Relaxed structures from a DFT study of the surface groups on hydroxylated monoclinic HfO2(-111), with 2.3 terminal OH, 2.3 bridging OH and 2.3 H2O per nm²

They can include metastable forms, forms that only their symmetry keeps from distorting, and reference structures, such as a clean host or a free molecule. Many lattices were held, and may come from another functional. Learned potentials proposed many of the starting structures, and made any amorphous part.

A slab (24 H, 36 Hf and 84 O atoms), relaxed in rev-vdW-DF2 with the first 54 atoms held:
144
Lattice="11.8704 0 0 -4.9449 11.0328 0 0 0 21" pbc="T T F"
H 6.436 7.677 4.75
H 5.781 0.335 4.751
H 0.175 4.016 4.752
H 2.74 1.61 4.899
H 9.008 5.277 4.905
H 3.403 8.965 4.898
O 3.085 2.509 4.999
H 2.27 3.106 4.954
O -2.521 6.178 5
H 8.532 6.772 4.955
O 3.746 9.864 4.999
H 2.931 10.46 4.954
O 6.57 0.337 5.299
O 0.964 4.016 5.3
O 7.226 7.679 5.298
H 7.351 2.435 5.528
H 1.745 6.111 5.529
H -3.86 9.795 5.524
O 7.866 3.129 5.974
O 2.26 6.805 5.974
O -3.345 10.486 5.973
O 10.631 0.476 6.534
O 5.025 4.154 6.535
O -0.58 7.831 6.534
O 4.208 0.469 6.684
O -1.398 4.146 6.686
O 4.867 7.824 6.685
Hf 9.511 2.274 7.088
Hf 3.906 5.952 7.088
Hf -1.699 9.63 7.087
O 8.237 0.675 7.237
Hf 3.778 2.548 7.17
O 2.632 4.353 7.237
Hf -1.828 6.225 7.17
O -2.974 8.031 7.233
Hf 4.438 9.903 7.17
Hf 6.253 0.118 7.347
O 1.75 1.951 7.311
Hf 0.649 3.796 7.348
O 8.016 5.628 7.315
Hf 6.913 7.473 7.348
O 2.41 9.307 7.311
Hf 0.501 0.396 7.649
Hf 6.766 4.074 7.65
Hf 1.161 7.751 7.649
O 5.815 2.093 7.949
O 0.21 5.771 7.949
O 6.476 9.449 7.948
O -0.583 2.231 8.23
O 5.682 5.909 8.23
O 0.077 9.586 8.229
O 8.479 3.11 8.556
O 2.873 6.789 8.556
O -2.731 10.466 8.555
O 3.733 2.846 9.224
O -1.871 6.526 9.223
O 4.394 10.203 9.223
O 6.621 0.165 9.6
O 1.016 3.843 9.6
O 7.281 7.521 9.6
O 0.205 0.288 9.786
O 6.47 3.966 9.786
O 0.865 7.644 9.786
Hf 5.46 1.995 10.124
Hf -0.145 5.673 10.124
Hf 6.12 9.35 10.124
O 4.201 0.412 10.373
Hf -0.262 2.294 10.386
O -1.404 4.09 10.374
Hf 6.003 5.972 10.386
O 4.861 7.767 10.373
Hf 0.398 9.65 10.386
O 9.645 1.68 10.579
Hf 8.502 3.478 10.578
O 4.039 5.358 10.578
Hf 2.897 7.155 10.578
O -1.566 9.036 10.579
Hf -2.708 10.833 10.578
Hf 8.391 0.094 10.82
Hf 2.786 3.772 10.82
Hf -2.819 7.45 10.82
O 1.767 1.803 11.174
O 8.032 5.481 11.174
O 2.427 9.158 11.174
O 7.227 1.928 11.359
O 1.622 5.606 11.359
O -3.983 9.284 11.359
O 4.515 2.923 11.724
O -1.089 6.601 11.724
O 5.176 10.278 11.724
O -0.257 2.634 12.413
O 6.008 6.31 12.413
O 0.403 9.988 12.413
O 8.83 3.54 12.722
O 3.225 7.218 12.722
O -2.38 10.895 12.722
O 2.43 3.666 12.981
O -3.175 7.344 12.981
O 3.09 11.021 12.981
Hf 1.476 1.696 13.315
Hf 7.741 5.374 13.315
Hf 2.136 9.051 13.315
Hf 7.592 1.963 13.596
Hf 1.987 5.641 13.596
Hf -3.618 9.318 13.596
O 0.231 0.133 13.67
O 5.603 1.406 13.692
O 6.496 3.811 13.671
O -0.003 5.084 13.692
O 0.891 7.488 13.671
O 6.263 8.762 13.692
Hf 4.463 3.214 13.775
Hf -1.142 6.891 13.775
Hf 5.123 10.569 13.775
Hf -1.278 3.491 13.9
Hf 4.987 7.169 13.9
Hf -0.618 10.846 13.899
O 9.627 1.616 14.288
O 4.022 5.293 14.288
O -1.583 8.971 14.288
O 3.215 1.611 14.447
O 9.48 5.288 14.447
O 3.875 8.966 14.447
O 0.387 2.655 15.001
O 6.652 6.332 15.001
O 1.046 10.009 15.001
H 0.905 3.376 15.434
H 7.17 7.053 15.434
H 1.564 10.731 15.434
O 7.247 1.665 15.653
O 1.643 5.343 15.653
O -3.963 9.02 15.653
H 5.96 2.608 16.016
O 5.144 3.225 15.972
H 0.354 6.284 16.016
O -0.461 6.903 15.972
H 6.621 9.963 16.016
O 5.804 10.58 15.972
H 11.108 0.449 16.096
H 5.503 4.127 16.095
H -0.1 7.805 16.094
H 8.045 1.659 16.209
H 2.441 5.343 16.21
H -3.165 9.013 16.209

A slab (24 H, 36 Hf and 84 O atoms), relaxed in PBEsol with the first 54 atoms held:
144
Lattice="11.8704 0 0 -4.9449 11.0328 0 0 0 21" pbc="T T F"
H 6.436 7.677 4.75
H 5.781 0.335 4.751
H 0.175 4.016 4.752
H 2.74 1.61 4.899
H 9.008 5.277 4.905
H 3.403 8.965 4.898
O 3.085 2.509 4.999
H 2.27 3.106 4.954
O -2.521 6.178 5
H 8.532 6.772 4.955
O 3.746 9.864 4.999
H 2.931 10.46 4.954
O 6.57 0.337 5.299
O 0.964 4.016 5.3
O 7.226 7.679 5.298
H 7.351 2.435 5.528
H 1.745 6.111 5.529
H -3.86 9.795 5.524
O 7.866 3.129 5.974
O 2.26 6.805 5.974
O -3.345 10.486 5.973
O 10.631 0.476 6.534
O 5.025 4.154 6.535
O -0.58 7.831 6.534
O 4.208 0.469 6.684
O -1.398 4.146 6.686
O 4.867 7.824 6.685
Hf 9.511 2.274 7.088
Hf 3.906 5.952 7.088
Hf -1.699 9.63 7.087
O 8.237 0.675 7.237
Hf 3.778 2.548 7.17
O 2.632 4.353 7.237
Hf -1.828 6.225 7.17
O -2.974 8.031 7.233
Hf 4.438 9.903 7.17
Hf 6.253 0.118 7.347
O 1.75 1.951 7.311
Hf 0.649 3.796 7.348
O 8.016 5.628 7.315
Hf 6.913 7.473 7.348
O 2.41 9.307 7.311
Hf 0.501 0.396 7.649
Hf 6.766 4.074 7.65
Hf 1.161 7.751 7.649
O 5.815 2.093 7.949
O 0.21 5.771 7.949
O 6.476 9.449 7.948
O -0.583 2.231 8.23
O 5.682 5.909 8.23
O 0.077 9.586 8.229
O 8.479 3.11 8.556
O 2.873 6.789 8.556
O -2.731 10.466 8.555
O 3.737 2.847 9.21
O -1.867 6.527 9.21
O 4.398 10.202 9.21
O 6.617 0.166 9.588
O 1.012 3.844 9.588
O 7.277 7.522 9.589
O 0.21 0.292 9.77
O 6.475 3.97 9.77
O 0.869 7.648 9.77
Hf 5.459 1.994 10.104
Hf -0.146 5.671 10.105
Hf 6.119 9.349 10.104
O 4.204 0.414 10.355
Hf -0.26 2.298 10.365
O -1.401 4.092 10.356
Hf 6.005 5.975 10.365
O 4.864 7.769 10.355
Hf 0.4 9.653 10.365
O 9.647 1.689 10.561
Hf 8.505 3.484 10.561
O 4.041 5.366 10.562
Hf 2.9 7.162 10.561
O -1.564 9.044 10.56
Hf -2.705 10.839 10.561
Hf 8.397 0.104 10.795
Hf 2.792 3.782 10.795
Hf -2.813 7.459 10.795
O 1.766 1.808 11.149
O 8.031 5.486 11.149
O 2.426 9.164 11.149
O 7.234 1.934 11.324
O 1.629 5.612 11.324
O -3.976 9.29 11.324
O 4.516 2.933 11.686
O -1.089 6.61 11.687
O 5.177 10.288 11.687
O -0.254 2.638 12.38
O 6.01 6.314 12.38
O 0.406 9.993 12.379
O 8.825 3.545 12.692
O 3.22 7.223 12.691
O -2.385 10.9 12.691
O 2.436 3.676 12.938
O -3.169 7.354 12.938
O 3.096 11.031 12.938
Hf 1.476 1.705 13.274
Hf 7.741 5.382 13.274
Hf 2.136 9.06 13.274
Hf 7.595 1.972 13.539
Hf 1.989 5.649 13.54
Hf -3.616 9.327 13.539
O 0.236 0.141 13.63
O 5.603 1.417 13.636
O 6.502 3.819 13.63
O -0.002 5.095 13.634
O 0.896 7.497 13.63
O 6.263 8.772 13.636
Hf 4.466 3.22 13.729
Hf -1.14 6.898 13.729
Hf 5.126 10.576 13.729
Hf -1.274 3.503 13.847
Hf 4.991 7.18 13.847
Hf -0.614 10.858 13.847
O 9.622 1.628 14.243
O 4.017 5.306 14.243
O -1.588 8.984 14.243
O 3.224 1.623 14.378
O 9.489 5.301 14.378
O 3.884 8.978 14.378
O 0.393 2.684 14.935
O 6.659 6.362 14.935
O 1.054 10.039 14.935
H 0.904 3.432 15.338
H 7.17 7.11 15.338
H 1.565 10.788 15.338
O 7.219 1.65 15.584
O 1.615 5.328 15.584
O -3.991 9.006 15.584
H 5.992 2.571 15.908
O 5.163 3.197 15.891
H 0.387 6.249 15.908
O -0.442 6.875 15.891
H 6.652 9.926 15.908
O 5.823 10.552 15.891
H 11.133 0.421 16.004
H 5.528 4.098 16.004
H -0.077 7.776 16.004
H 8.015 1.663 16.143
H 2.411 5.341 16.143
H -3.195 9.019 16.143
